Relaxed crystal structures

LiBr·H2O (Cmcm), relaxed in r2SCAN:
{"group": "Cmcm", "cell": {"a": 8.063, "b": 7.965, "c": 7.9}, "sites": [["Li", "4a", 0, 0, 0], ["Li", "4c", 0, 0.3067, 0.25], ["O", "8f", 0, 0.2574, -0.0013], ["H", "16h", 0.0946, 0.3058, 0.5613], ["Br", "8g", 0.2433, 0.0258, 0.25]]}
